Relaxed structures from a DFT study of an adlayer of atomic Br on Mo(110)

They can include metastable forms and reference structures, such as a clean host or a free molecule. Learned potentials proposed many of the starting structures, and made any amorphous part.

A slab (Br2Mo64), relaxed in rev-vdW-DF2 with the first 32 atoms held:
66
Lattice="10.9074 0 0 -3.6358 10.2836 0 0 0 22.5" pbc="T T F"
Mo 0 0 6
Mo 2.727 0 6
Mo 5.454 0 6
Mo 8.181 0 6
Mo -0.909 2.571 6
Mo 1.818 2.571 6
Mo 4.545 2.571 6
Mo 7.272 2.571 6
Mo -1.818 5.142 6
Mo 0.909 5.142 6
Mo 3.636 5.142 6
Mo 6.363 5.142 6
Mo -2.727 7.713 6
Mo 0 7.713 6
Mo 2.727 7.713 6
Mo 5.454 7.713 6
Mo 0.909 1.285 8.226
Mo 3.636 1.285 8.226
Mo 6.363 1.285 8.226
Mo 9.089 1.285 8.226
Mo 0 3.856 8.226
Mo 2.727 3.856 8.226
Mo 5.454 3.856 8.226
Mo 8.181 3.856 8.226
Mo -0.909 6.427 8.226
Mo 1.818 6.427 8.226
Mo 4.545 6.427 8.226
Mo 7.272 6.427 8.226
Mo -1.818 8.998 8.226
Mo 0.909 8.998 8.226
Mo 3.636 8.998 8.226
Mo 6.363 8.998 8.226
Mo 0.005 0.017 10.434
Mo 5.474 0.005 10.442
Mo 3.615 5.137 10.442
Mo 9.084 5.125 10.434
Mo -0.909 2.571 10.457
Mo 1.818 2.569 10.458
Mo 4.545 2.571 10.471
Mo 7.272 2.573 10.458
Mo 0.901 5.145 10.465
Mo 6.355 5.147 10.479
Mo -2.727 7.713 10.489
Mo -0.005 7.711 10.474
Mo 2.727 7.713 10.466
Mo 5.458 7.714 10.474
Mo -0.902 10.278 10.479
Mo 4.552 10.28 10.464
Mo 0.912 1.296 12.606
Mo 3.635 1.308 12.586
Mo 6.365 1.288 12.608
Mo 9.095 1.268 12.591
Mo 5.454 3.834 12.586
Mo 8.177 3.846 12.606
Mo -0.006 3.874 12.591
Mo 2.724 3.854 12.609
Mo 7.348 6.346 12.619
Mo -0.887 6.404 12.637
Mo 1.902 6.384 12.611
Mo 4.51 6.455 12.633
Mo 0.943 8.97 12.633
Mo 3.551 9.041 12.611
Mo 6.34 9.021 12.636
Mo -1.895 9.08 12.619
Br 6.025 7.31 14.697
Br -0.572 8.115 14.697

A slab (Br2Mo64), relaxed in rev-vdW-DF2 with the first 32 atoms held:
66
Lattice="10.9074 0 0 -3.6358 10.2836 0 0 0 22.5" pbc="T T F"
Mo 0 0 6
Mo 2.727 0 6
Mo 5.454 0 6
Mo 8.181 0 6
Mo -0.909 2.571 6
Mo 1.818 2.571 6
Mo 4.545 2.571 6
Mo 7.272 2.571 6
Mo -1.818 5.142 6
Mo 0.909 5.142 6
Mo 3.636 5.142 6
Mo 6.363 5.142 6
Mo -2.727 7.713 6
Mo 0 7.713 6
Mo 2.727 7.713 6
Mo 5.454 7.713 6
Mo 0.909 1.285 8.226
Mo 3.636 1.285 8.226
Mo 6.363 1.285 8.226
Mo 9.089 1.285 8.226
Mo 0 3.856 8.226
Mo 2.727 3.856 8.226
Mo 5.454 3.856 8.226
Mo 8.181 3.856 8.226
Mo -0.909 6.427 8.226
Mo 1.818 6.427 8.226
Mo 4.545 6.427 8.226
Mo 7.272 6.427 8.226
Mo -1.818 8.998 8.226
Mo 0.909 8.998 8.226
Mo 3.636 8.998 8.226
Mo 6.363 8.998 8.226
Mo 4.559 2.58 10.44
Mo 9.998 2.552 10.439
Mo 2.742 7.721 10.44
Mo 8.179 7.695 10.439
Mo 5.45 0.003 10.468
Mo 8.182 0.003 10.459
Mo 1.818 2.564 10.477
Mo 7.273 2.573 10.466
Mo -1.808 5.138 10.477
Mo 0.905 5.14 10.472
Mo 3.63 5.144 10.467
Mo 6.364 5.145 10.459
Mo 0.001 7.706 10.478
Mo 5.455 7.714 10.465
Mo -3.626 10.28 10.476
Mo -0.912 10.282 10.471
Mo 3.668 1.258 12.632
Mo 6.351 1.285 12.601
Mo 9.085 1.276 12.606
Mo 0.816 1.362 12.644
Mo 0.038 3.83 12.636
Mo 2.798 3.83 12.587
Mo 5.459 3.858 12.605
Mo 8.164 3.851 12.58
Mo 1.851 6.4 12.632
Mo 4.531 6.426 12.601
Mo 7.264 6.419 12.606
Mo -1.002 6.506 12.645
Mo -1.778 8.972 12.635
Mo 0.98 8.973 12.585
Mo 3.642 8.998 12.606
Mo 6.345 8.99 12.582
Br 2.16 0.413 14.708
Br 0.342 5.555 14.708

A slab (Br2Mo64), relaxed in rev-vdW-DF2 with the first 32 atoms held:
66
Lattice="10.9074 0 0 -3.6358 10.2836 0 0 0 22.5" pbc="T T F"
Mo 0 0 6
Mo 2.727 0 6
Mo 5.454 0 6
Mo 8.181 0 6
Mo -0.909 2.571 6
Mo 1.818 2.571 6
Mo 4.545 2.571 6
Mo 7.272 2.571 6
Mo -1.818 5.142 6
Mo 0.909 5.142 6
Mo 3.636 5.142 6
Mo 6.363 5.142 6
Mo -2.727 7.713 6
Mo 0 7.713 6
Mo 2.727 7.713 6
Mo 5.454 7.713 6
Mo 0.909 1.285 8.226
Mo 3.636 1.285 8.226
Mo 6.363 1.285 8.226
Mo 9.089 1.285 8.226
Mo 0 3.856 8.226
Mo 2.727 3.856 8.226
Mo 5.454 3.856 8.226
Mo 8.181 3.856 8.226
Mo -0.909 6.427 8.226
Mo 1.818 6.427 8.226
Mo 4.545 6.427 8.226
Mo 7.272 6.427 8.226
Mo -1.818 8.998 8.226
Mo 0.909 8.998 8.226
Mo 3.636 8.998 8.226
Mo 6.363 8.998 8.226
Mo 2.735 0.013 10.463
Mo 5.452 0.001 10.453
Mo 1.819 2.569 10.48
Mo 4.537 2.577 10.48
Mo 7.269 2.568 10.453
Mo 9.998 2.564 10.454
Mo 0.912 5.144 10.459
Mo 6.359 5.125 10.45
Mo 9.087 5.14 10.459
Mo 3.639 5.159 10.45
Mo -2.728 7.714 10.48
Mo 0.001 7.72 10.454
Mo 2.73 7.716 10.453
Mo 5.462 7.707 10.48
Mo 4.546 10.282 10.453
Mo 7.264 10.27 10.463
Mo 3.725 1.227 12.642
Mo 0.871 1.338 12.606
Mo 6.361 1.294 12.597
Mo 9.114 1.291 12.606
Mo -0.062 3.897 12.609
Mo 2.695 3.887 12.627
Mo 5.474 3.858 12.591
Mo 8.175 3.87 12.605
Mo -0.847 6.387 12.609
Mo 1.823 6.414 12.605
Mo 4.524 6.426 12.591
Mo 7.303 6.396 12.627
Mo -1.78 8.945 12.606
Mo 0.884 8.992 12.606
Mo 3.638 8.99 12.597
Mo 6.274 9.056 12.642
Br 2.386 2.16 14.703
Br 7.613 8.123 14.703

A slab (Br2Mo64), relaxed in rev-vdW-DF2 with the first 32 atoms held:
66
Lattice="10.9074 0 0 -3.6358 10.2836 0 0 0 22.5" pbc="T T F"
Mo 0 0 6
Mo 2.727 0 6
Mo 5.454 0 6
Mo 8.181 0 6
Mo -0.909 2.571 6
Mo 1.818 2.571 6
Mo 4.545 2.571 6
Mo 7.272 2.571 6
Mo -1.818 5.142 6
Mo 0.909 5.142 6
Mo 3.636 5.142 6
Mo 6.363 5.142 6
Mo -2.727 7.713 6
Mo 0 7.713 6
Mo 2.727 7.713 6
Mo 5.454 7.713 6
Mo 0.909 1.285 8.226
Mo 3.636 1.285 8.226
Mo 6.363 1.285 8.226
Mo 9.089 1.285 8.226
Mo 0 3.856 8.226
Mo 2.727 3.856 8.226
Mo 5.454 3.856 8.226
Mo 8.181 3.856 8.226
Mo -0.909 6.427 8.226
Mo 1.818 6.427 8.226
Mo 4.545 6.427 8.226
Mo 7.272 6.427 8.226
Mo -1.818 8.998 8.226
Mo 0.909 8.998 8.226
Mo 3.636 8.998 8.226
Mo 6.363 8.998 8.226
Mo 8.195 0.007 10.446
Mo 0.912 5.125 10.446
Mo 3.633 5.159 10.446
Mo 7.257 10.277 10.446
Mo 2.72 0.006 10.468
Mo -0.908 2.568 10.466
Mo 1.818 2.57 10.475
Mo 4.535 2.572 10.472
Mo 7.269 2.567 10.46
Mo -1.813 5.142 10.464
Mo 6.358 5.142 10.464
Mo -2.724 7.716 10.46
Mo 0.01 7.712 10.472
Mo 2.727 7.714 10.475
Mo 5.452 7.716 10.466
Mo 1.824 10.277 10.468
Mo 3.723 1.228 12.646
Mo 0.868 1.311 12.616
Mo 6.367 1.311 12.593
Mo 9.11 1.287 12.605
Mo 8.186 3.848 12.602
Mo -0.065 3.899 12.609
Mo 2.68 3.905 12.628
Mo 5.47 3.857 12.592
Mo -0.925 6.427 12.592
Mo 1.865 6.379 12.628
Mo 4.61 6.385 12.609
Mo 7.266 6.436 12.602
Mo -1.822 8.973 12.593
Mo 3.677 8.973 12.616
Mo 6.343 8.996 12.605
Mo 0.822 9.056 12.646
Br 2.377 2.186 14.701
Br 2.168 8.098 14.701

A slab (Br4Mo64), relaxed in rev-vdW-DF2 with the first 32 atoms held:
68
Lattice="10.9074 0 0 -3.6358 10.2836 0 0 0 22.5" pbc="T T F"
Mo 0 0 6
Mo 2.727 0 6
Mo 5.454 0 6
Mo 8.181 0 6
Mo -0.909 2.571 6
Mo 1.818 2.571 6
Mo 4.545 2.571 6
Mo 7.272 2.571 6
Mo -1.818 5.142 6
Mo 0.909 5.142 6
Mo 3.636 5.142 6
Mo 6.363 5.142 6
Mo -2.727 7.713 6
Mo 0 7.713 6
Mo 2.727 7.713 6
Mo 5.454 7.713 6
Mo 0.909 1.285 8.226
Mo 3.636 1.285 8.226
Mo 6.363 1.285 8.226
Mo 9.089 1.285 8.226
Mo 0 3.856 8.226
Mo 2.727 3.856 8.226
Mo 5.454 3.856 8.226
Mo 8.181 3.856 8.226
Mo -0.909 6.427 8.226
Mo 1.818 6.427 8.226
Mo 4.545 6.427 8.226
Mo 7.272 6.427 8.226
Mo -1.818 8.998 8.226
Mo 0.909 8.998 8.226
Mo 3.636 8.998 8.226
Mo 6.363 8.998 8.226
Mo -0.897 2.562 10.417
Mo 4.531 2.581 10.416
Mo 2.739 7.704 10.417
Mo 8.166 7.723 10.417
Mo -0.001 0 10.466
Mo 5.453 0.001 10.488
Mo 8.177 0.003 10.468
Mo 1.817 2.572 10.466
Mo 7.271 2.572 10.488
Mo -1.819 5.143 10.488
Mo 0.905 5.145 10.469
Mo 3.635 5.142 10.466
Mo 6.365 5.141 10.468
Mo -0.001 7.714 10.489
Mo 5.453 7.713 10.466
Mo -0.907 10.282 10.468
Mo 0.823 1.346 12.599
Mo 3.603 1.291 12.646
Mo 6.278 1.346 12.602
Mo 9.103 1.259 12.645
Mo 2.809 3.798 12.599
Mo 8.262 3.799 12.602
Mo 0.03 3.853 12.645
Mo 5.438 3.886 12.645
Mo 1.831 6.401 12.645
Mo 7.239 6.433 12.646
Mo -0.994 6.488 12.602
Mo 4.459 6.488 12.599
Mo 0.991 8.941 12.602
Mo 6.444 8.94 12.599
Mo -1.834 9.028 12.646
Mo 3.666 8.995 12.645
Br 7.58 0.424 14.72
Br 6.959 4.721 14.721
Br 0.308 5.566 14.721
Br -0.311 9.86 14.721

A slab (Br4Mo64), relaxed in rev-vdW-DF2 with the first 32 atoms held:
68
Lattice="10.9074 0 0 -3.6358 10.2836 0 0 0 22.5" pbc="T T F"
Mo 0 0 6
Mo 2.727 0 6
Mo 5.454 0 6
Mo 8.181 0 6
Mo -0.909 2.571 6
Mo 1.818 2.571 6
Mo 4.545 2.571 6
Mo 7.272 2.571 6
Mo -1.818 5.142 6
Mo 0.909 5.142 6
Mo 3.636 5.142 6
Mo 6.363 5.142 6
Mo -2.727 7.713 6
Mo 0 7.713 6
Mo 2.727 7.713 6
Mo 5.454 7.713 6
Mo 0.909 1.285 8.226
Mo 3.636 1.285 8.226
Mo 6.363 1.285 8.226
Mo 9.089 1.285 8.226
Mo 0 3.856 8.226
Mo 2.727 3.856 8.226
Mo 5.454 3.856 8.226
Mo 8.181 3.856 8.226
Mo -0.909 6.427 8.226
Mo 1.818 6.427 8.226
Mo 4.545 6.427 8.226
Mo 7.272 6.427 8.226
Mo -1.818 8.998 8.226
Mo 0.909 8.998 8.226
Mo 3.636 8.998 8.226
Mo 6.363 8.998 8.226
Mo -0.891 2.575 10.448
Mo 9.071 5.138 10.448
Mo -2.708 7.717 10.448
Mo 7.253 10.28 10.448
Mo 2.727 0.008 10.473
Mo 5.464 0.013 10.458
Mo 1.822 2.575 10.469
Mo 4.535 2.558 10.459
Mo 7.272 2.563 10.472
Mo 0.908 5.149 10.473
Mo 6.359 5.139 10.47
Mo 3.646 5.155 10.458
Mo 0.004 7.717 10.47
Mo 2.717 7.7 10.458
Mo 5.454 7.705 10.471
Mo 4.541 10.28 10.47
Mo 3.71 1.207 12.649
Mo 0.863 1.308 12.637
Mo 9.135 1.263 12.637
Mo 6.288 1.362 12.65
Mo 5.518 3.843 12.614
Mo 8.235 3.831 12.593
Mo -0.054 3.881 12.591
Mo 2.663 3.869 12.616
Mo 1.892 6.349 12.649
Mo 7.319 6.405 12.636
Mo -0.956 6.451 12.638
Mo 4.47 6.505 12.65
Mo -1.872 9.024 12.591
Mo 0.846 9.011 12.616
Mo 3.699 8.983 12.615
Mo 6.417 8.974 12.591
Br 7.62 0.414 14.717
Br 2.378 2.154 14.717
Br 5.804 5.557 14.716
Br 0.559 7.296 14.718

A slab (Br4Mo64), relaxed in rev-vdW-DF2 with the first 32 atoms held:
68
Lattice="10.9074 0 0 -3.6358 10.2836 0 0 0 22.5" pbc="T T F"
Mo 0 0 6
Mo 2.727 0 6
Mo 5.454 0 6
Mo 8.181 0 6
Mo -0.909 2.571 6
Mo 1.818 2.571 6
Mo 4.545 2.571 6
Mo 7.272 2.571 6
Mo -1.818 5.142 6
Mo 0.909 5.142 6
Mo 3.636 5.142 6
Mo 6.363 5.142 6
Mo -2.727 7.713 6
Mo 0 7.713 6
Mo 2.727 7.713 6
Mo 5.454 7.713 6
Mo 0.909 1.285 8.226
Mo 3.636 1.285 8.226
Mo 6.363 1.285 8.226
Mo 9.089 1.285 8.226
Mo 0 3.856 8.226
Mo 2.727 3.856 8.226
Mo 5.454 3.856 8.226
Mo 8.181 3.856 8.226
Mo -0.909 6.427 8.226
Mo 1.818 6.427 8.226
Mo 4.545 6.427 8.226
Mo 7.272 6.427 8.226
Mo -1.818 8.998 8.226
Mo 0.909 8.998 8.226
Mo 3.636 8.998 8.226
Mo 6.363 8.998 8.226
Mo 1.829 2.563 10.412
Mo 7.272 2.569 10.421
Mo 0.002 7.713 10.422
Mo 5.471 7.7 10.425
Mo 0.002 0.006 10.465
Mo 2.732 0.004 10.477
Mo 5.454 0 10.463
Mo -0.908 2.569 10.488
Mo 4.543 2.564 10.477
Mo -1.815 5.14 10.47
Mo 0.911 5.142 10.488
Mo 3.631 5.138 10.465
Mo 6.365 5.138 10.471
Mo -2.723 7.711 10.471
Mo 2.729 7.71 10.479
Mo 4.548 10.282 10.479
Mo 6.392 1.244 12.64
Mo 0.927 1.255 12.645
Mo 8.978 1.324 12.627
Mo 3.521 1.367 12.641
Mo 0.086 3.795 12.598
Mo 2.761 3.849 12.645
Mo 5.54 3.837 12.582
Mo 8.164 3.886 12.641
Mo -0.943 6.433 12.641
Mo 4.559 6.388 12.637
Mo 1.744 6.519 12.627
Mo 7.19 6.484 12.616
Mo -1.772 8.922 12.582
Mo 0.957 8.983 12.64
Mo 3.689 8.96 12.572
Mo 6.405 8.997 12.637
Br 4.853 0.423 14.722
Br 10.313 0.418 14.727
Br -1.229 4.725 14.712
Br 3.043 5.561 14.727

A slab (Br4Mo64), relaxed in rev-vdW-DF2 with the first 32 atoms held:
68
Lattice="10.9074 0 0 -3.6358 10.2836 0 0 0 22.5" pbc="T T F"
Mo 0 0 6
Mo 2.727 0 6
Mo 5.454 0 6
Mo 8.181 0 6
Mo -0.909 2.571 6
Mo 1.818 2.571 6
Mo 4.545 2.571 6
Mo 7.272 2.571 6
Mo -1.818 5.142 6
Mo 0.909 5.142 6
Mo 3.636 5.142 6
Mo 6.363 5.142 6
Mo -2.727 7.713 6
Mo 0 7.713 6
Mo 2.727 7.713 6
Mo 5.454 7.713 6
Mo 0.909 1.285 8.226
Mo 3.636 1.285 8.226
Mo 6.363 1.285 8.226
Mo 9.089 1.285 8.226
Mo 0 3.856 8.226
Mo 2.727 3.856 8.226
Mo 5.454 3.856 8.226
Mo 8.181 3.856 8.226
Mo -0.909 6.427 8.226
Mo 1.818 6.427 8.226
Mo 4.545 6.427 8.226
Mo 7.272 6.427 8.226
Mo -1.818 8.998 8.226
Mo 0.909 8.998 8.226
Mo 3.636 8.998 8.226
Mo 6.363 8.998 8.226
Mo 1.832 2.561 10.424
Mo 7.286 2.562 10.423
Mo 0.014 7.703 10.424
Mo 5.467 7.703 10.422
Mo 2.732 0.001 10.482
Mo 5.453 0.001 10.463
Mo 8.186 0.001 10.482
Mo 10.906 0.001 10.463
Mo -0.908 2.566 10.482
Mo 4.545 2.566 10.482
Mo -1.819 5.143 10.463
Mo 0.914 5.143 10.482
Mo 3.635 5.143 10.463
Mo 6.367 5.142 10.482
Mo 2.728 7.708 10.483
Mo 8.181 7.707 10.482
Mo 0.928 1.246 12.637
Mo 6.382 1.246 12.639
Mo 0.048 3.823 12.569
Mo 5.502 3.821 12.568
Mo 8.226 3.849 12.639
Mo 2.771 3.851 12.639
Mo -0.887 6.386 12.639
Mo 4.566 6.388 12.639
Mo -1.769 8.964 12.568
Mo 0.953 8.993 12.639
Mo 3.684 8.964 12.568
Mo 6.407 8.992 12.639
Mo 3.532 1.36 12.653
Mo 8.985 1.36 12.653
Mo 1.713 6.501 12.653
Mo 7.165 6.502 12.652
Br 4.861 0.419 14.732
Br 10.315 0.419 14.732
Br 3.043 5.561 14.732
Br 8.495 5.562 14.73

A slab (Br6Mo64), relaxed in rev-vdW-DF2 with the first 32 atoms held:
70
Lattice="10.9074 0 0 -3.6358 10.2836 0 0 0 22.5" pbc="T T F"
Mo 0 0 6
Mo 2.727 0 6
Mo 5.454 0 6
Mo 8.181 0 6
Mo -0.909 2.571 6
Mo 1.818 2.571 6
Mo 4.545 2.571 6
Mo 7.272 2.571 6
Mo -1.818 5.142 6
Mo 0.909 5.142 6
Mo 3.636 5.142 6
Mo 6.363 5.142 6
Mo -2.727 7.713 6
Mo 0 7.713 6
Mo 2.727 7.713 6
Mo 5.454 7.713 6
Mo 0.909 1.285 8.226
Mo 3.636 1.285 8.226
Mo 6.363 1.285 8.226
Mo 9.089 1.285 8.226
Mo 0 3.856 8.226
Mo 2.727 3.856 8.226
Mo 5.454 3.856 8.226
Mo 8.181 3.856 8.226
Mo -0.909 6.427 8.226
Mo 1.818 6.427 8.226
Mo 4.545 6.427 8.226
Mo 7.272 6.427 8.226
Mo -1.818 8.998 8.226
Mo 0.909 8.998 8.226
Mo 3.636 8.998 8.226
Mo 6.363 8.998 8.226
Mo 3.626 5.125 10.445
Mo 9.088 5.124 10.446
Mo -2.718 7.729 10.445
Mo 2.728 7.731 10.446
Mo 0.008 0.01 10.46
Mo 5.46 0.002 10.477
Mo 8.175 0 10.452
Mo 1.804 2.577 10.486
Mo 4.537 2.561 10.46
Mo 7.277 2.571 10.452
Mo 9.992 2.569 10.477
Mo 0.901 5.146 10.474
Mo 6.358 5.141 10.462
Mo 0.008 7.708 10.474
Mo 5.459 7.713 10.462
Mo -0.895 10.278 10.486
Mo 6.434 1.248 12.624
Mo 9.018 1.323 12.624
Mo 8.221 3.841 12.638
Mo 5.418 3.934 12.613
Mo -0.921 6.434 12.613
Mo 1.83 6.421 12.613
Mo 7.29 6.381 12.593
Mo 4.527 6.473 12.593
Mo 6.398 8.92 12.613
Mo 3.595 9.014 12.637
Mo 0.995 1.212 12.656
Mo 3.549 1.359 12.656
Mo 2.838 3.815 12.655
Mo -0.07 3.935 12.698
Mo 0.979 8.92 12.698
Mo -1.929 9.04 12.655
Br 6.928 4.726 14.748
Br 4.888 8.128 14.748
Br 4.955 0.637 14.752
Br -0.41 1.934 14.752
Br 1.656 4.851 14.756
Br -0.746 8.003 14.756

A slab (Br6Mo64), relaxed in rev-vdW-DF2 with the first 32 atoms held:
70
Lattice="10.9074 0 0 -3.6358 10.2836 0 0 0 22.5" pbc="T T F"
Mo 0 0 6
Mo 2.727 0 6
Mo 5.454 0 6
Mo 8.181 0 6
Mo -0.909 2.571 6
Mo 1.818 2.571 6
Mo 4.545 2.571 6
Mo 7.272 2.571 6
Mo -1.818 5.142 6
Mo 0.909 5.142 6
Mo 3.636 5.142 6
Mo 6.363 5.142 6
Mo -2.727 7.713 6
Mo 0 7.713 6
Mo 2.727 7.713 6
Mo 5.454 7.713 6
Mo 0.909 1.285 8.226
Mo 3.636 1.285 8.226
Mo 6.363 1.285 8.226
Mo 9.089 1.285 8.226
Mo 0 3.856 8.226
Mo 2.727 3.856 8.226
Mo 5.454 3.856 8.226
Mo 8.181 3.856 8.226
Mo -0.909 6.427 8.226
Mo 1.818 6.427 8.226
Mo 4.545 6.427 8.226
Mo 7.272 6.427 8.226
Mo -1.818 8.998 8.226
Mo 0.909 8.998 8.226
Mo 3.636 8.998 8.226
Mo 6.363 8.998 8.226
Mo 3.626 5.12 10.441
Mo 9.08 5.12 10.441
Mo 0.012 0.001 10.475
Mo 5.465 0.001 10.475
Mo 1.826 2.575 10.454
Mo 4.544 2.561 10.463
Mo 7.28 2.575 10.454
Mo 9.997 2.561 10.463
Mo 0.901 5.143 10.466
Mo 6.355 5.143 10.466
Mo -2.727 7.728 10.453
Mo 0.007 7.71 10.471
Mo 2.727 7.727 10.451
Mo 5.46 7.709 10.469
Mo -0.89 10.281 10.482
Mo 4.564 10.281 10.484
Mo 0.976 1.234 12.628
Mo 6.429 1.235 12.628
Mo 3.538 1.345 12.647
Mo 8.992 1.345 12.646
Mo 2.824 3.806 12.649
Mo 8.277 3.807 12.65
Mo -0.03 3.934 12.615
Mo 5.425 3.932 12.615
Mo -0.925 6.444 12.602
Mo 1.833 6.4 12.602
Mo 4.529 6.446 12.601
Mo 7.286 6.401 12.601
Mo -1.862 8.995 12.629
Mo 3.592 8.993 12.628
Mo 0.981 8.928 12.714
Mo 6.435 8.928 12.716
Br 4.935 0.618 14.745
Br 10.389 0.62 14.745
Br 1.517 4.718 14.734
Br 6.969 4.719 14.734
Br -0.708 7.983 14.764
Br 4.748 7.984 14.765

A slab (Br6Mo64), relaxed in rev-vdW-DF2 with the first 32 atoms held:
70
Lattice="10.9074 0 0 -3.6358 10.2836 0 0 0 22.5" pbc="T T F"
Mo 0 0 6
Mo 2.727 0 6
Mo 5.454 0 6
Mo 8.181 0 6
Mo -0.909 2.571 6
Mo 1.818 2.571 6
Mo 4.545 2.571 6
Mo 7.272 2.571 6
Mo -1.818 5.142 6
Mo 0.909 5.142 6
Mo 3.636 5.142 6
Mo 6.363 5.142 6
Mo -2.727 7.713 6
Mo 0 7.713 6
Mo 2.727 7.713 6
Mo 5.454 7.713 6
Mo 0.909 1.285 8.226
Mo 3.636 1.285 8.226
Mo 6.363 1.285 8.226
Mo 9.089 1.285 8.226
Mo 0 3.856 8.226
Mo 2.727 3.856 8.226
Mo 5.454 3.856 8.226
Mo 8.181 3.856 8.226
Mo -0.909 6.427 8.226
Mo 1.818 6.427 8.226
Mo 4.545 6.427 8.226
Mo 7.272 6.427 8.226
Mo -1.818 8.998 8.226
Mo 0.909 8.998 8.226
Mo 3.636 8.998 8.226
Mo 6.363 8.998 8.226
Mo 7.279 2.571 10.445
Mo -1.816 5.134 10.445
Mo 0.011 0.012 10.454
Mo 1.811 2.557 10.453
Mo 4.535 2.557 10.453
Mo 9.993 2.575 10.475
Mo 0.91 5.145 10.456
Mo 3.633 5.131 10.463
Mo 6.357 5.146 10.471
Mo -2.717 7.727 10.453
Mo 0.006 7.705 10.476
Mo 2.733 7.708 10.486
Mo 5.463 7.718 10.463
Mo -0.89 10.27 10.489
Mo 1.827 10.28 10.476
Mo 4.542 10.282 10.456
Mo 6.425 1.25 12.628
Mo 9.027 1.335 12.613
Mo 2.808 3.829 12.623
Mo 8.2 3.842 12.646
Mo -0.068 3.899 12.612
Mo 5.49 3.877 12.581
Mo -0.857 6.38 12.628
Mo 1.787 6.443 12.633
Mo 7.266 6.386 12.582
Mo 6.416 8.931 12.624
Mo 3.61 9.022 12.633
Mo 0.995 1.225 12.653
Mo 3.552 1.379 12.652
Mo 4.52 6.445 12.691
Mo 0.991 8.94 12.716
Mo -1.934 9.046 12.652
Br 4.942 0.628 14.747
Br -0.328 2.163 14.721
Br -0.759 7.988 14.746
Br 6.93 4.739 14.762
Br 2.896 5.386 14.773
Br 4.977 8.326 14.773

A slab (Br6Mo64), relaxed in rev-vdW-DF2 with the first 32 atoms held:
70
Lattice="10.9074 0 0 -3.6358 10.2836 0 0 0 22.5" pbc="T T F"
Mo 0 0 6
Mo 2.727 0 6
Mo 5.454 0 6
Mo 8.181 0 6
Mo -0.909 2.571 6
Mo 1.818 2.571 6
Mo 4.545 2.571 6
Mo 7.272 2.571 6
Mo -1.818 5.142 6
Mo 0.909 5.142 6
Mo 3.636 5.142 6
Mo 6.363 5.142 6
Mo -2.727 7.713 6
Mo 0 7.713 6
Mo 2.727 7.713 6
Mo 5.454 7.713 6
Mo 0.909 1.285 8.226
Mo 3.636 1.285 8.226
Mo 6.363 1.285 8.226
Mo 9.089 1.285 8.226
Mo 0 3.856 8.226
Mo 2.727 3.856 8.226
Mo 5.454 3.856 8.226
Mo 8.181 3.856 8.226
Mo -0.909 6.427 8.226
Mo 1.818 6.427 8.226
Mo 4.545 6.427 8.226
Mo 7.272 6.427 8.226
Mo -1.818 8.998 8.226
Mo 0.909 8.998 8.226
Mo 3.636 8.998 8.226
Mo 6.363 8.998 8.226
Mo 2.738 0.019 10.448
Mo 3.624 5.123 10.448
Mo 0.001 7.707 10.448
Mo 2.727 7.718 10.448
Mo 0.01 0.001 10.467
Mo 8.196 0 10.478
Mo 1.821 2.582 10.458
Mo 4.541 2.56 10.458
Mo 7.278 2.576 10.461
Mo 9.992 2.566 10.461
Mo 0.899 5.145 10.472
Mo 6.353 5.14 10.467
Mo 9.074 5.142 10.478
Mo -2.73 7.723 10.469
Mo 5.457 7.703 10.469
Mo 1.828 10.281 10.472
Mo 0.969 1.214 12.62
Mo 6.416 1.217 12.622
Mo 3.536 1.335 12.649
Mo 2.827 3.807 12.649
Mo -0.053 3.925 12.622
Mo 5.393 3.928 12.62
Mo -0.885 6.434 12.635
Mo 4.549 6.444 12.596
Mo 1.761 6.462 12.617
Mo -1.822 8.982 12.596
Mo 0.966 8.964 12.616
Mo 3.612 8.992 12.636
Mo 9.002 1.345 12.655
Mo 8.269 3.797 12.655
Mo 7.284 6.437 12.671
Mo 6.35 8.989 12.669
Br 4.856 0.405 14.723
Br 10.399 0.619 14.75
Br 6.872 4.526 14.749
Br 1.506 4.736 14.723
Br -1.985 7.472 14.79
Br 4.712 7.954 14.79

A slab (Br8Mo64), relaxed in rev-vdW-DF2 with the first 32 atoms held:
72
Lattice="10.9074 0 0 -3.6358 10.2836 0 0 0 22.5" pbc="T T F"
Mo 0 0 6
Mo 2.727 0 6
Mo 5.454 0 6
Mo 8.181 0 6
Mo -0.909 2.571 6
Mo 1.818 2.571 6
Mo 4.545 2.571 6
Mo 7.272 2.571 6
Mo -1.818 5.142 6
Mo 0.909 5.142 6
Mo 3.636 5.142 6
Mo 6.363 5.142 6
Mo -2.727 7.713 6
Mo 0 7.713 6
Mo 2.727 7.713 6
Mo 5.454 7.713 6
Mo 0.909 1.285 8.226
Mo 3.636 1.285 8.226
Mo 6.363 1.285 8.226
Mo 9.089 1.285 8.226
Mo 0 3.856 8.226
Mo 2.727 3.856 8.226
Mo 5.454 3.856 8.226
Mo 8.181 3.856 8.226
Mo -0.909 6.427 8.226
Mo 1.818 6.427 8.226
Mo 4.545 6.427 8.226
Mo 7.272 6.427 8.226
Mo -1.818 8.998 8.226
Mo 0.909 8.998 8.226
Mo 3.636 8.998 8.226
Mo 6.363 8.998 8.226
Mo 1.833 2.56 10.45
Mo 5.469 7.702 10.449
Mo 2.726 0 10.474
Mo 8.18 0 10.474
Mo 10.892 0.01 10.45
Mo -0.909 2.571 10.474
Mo 4.545 2.571 10.474
Mo 7.257 2.582 10.45
Mo -1.803 5.132 10.45
Mo 0.909 5.142 10.474
Mo 6.363 5.142 10.474
Mo 3.621 5.153 10.451
Mo -2.727 7.713 10.473
Mo -0.015 7.723 10.45
Mo 2.727 7.713 10.474
Mo 1.833 10.273 10.45
Mo 3.686 1.25 12.546
Mo 9.039 1.321 12.546
Mo 0.051 3.82 12.547
Mo 5.404 3.892 12.546
Mo 7.322 6.391 12.546
Mo 1.768 6.463 12.546
Mo -1.869 9.034 12.546
Mo 3.687 8.962 12.546
Mo 0.909 1.286 12.745
Mo 6.362 1.286 12.745
Mo 2.726 3.856 12.745
Mo 8.18 3.856 12.745
Mo -0.909 6.426 12.744
Mo 4.545 6.428 12.744
Mo 0.909 8.998 12.744
Mo 6.363 8.998 12.744
Br 10.123 0.554 14.787
Br 2.601 2.018 14.788
Br 6.488 3.124 14.788
Br -1.035 4.587 14.786
Br 2.853 5.696 14.787
Br 6.239 7.157 14.786
Br -0.785 8.267 14.786
Br 2.602 9.729 14.786
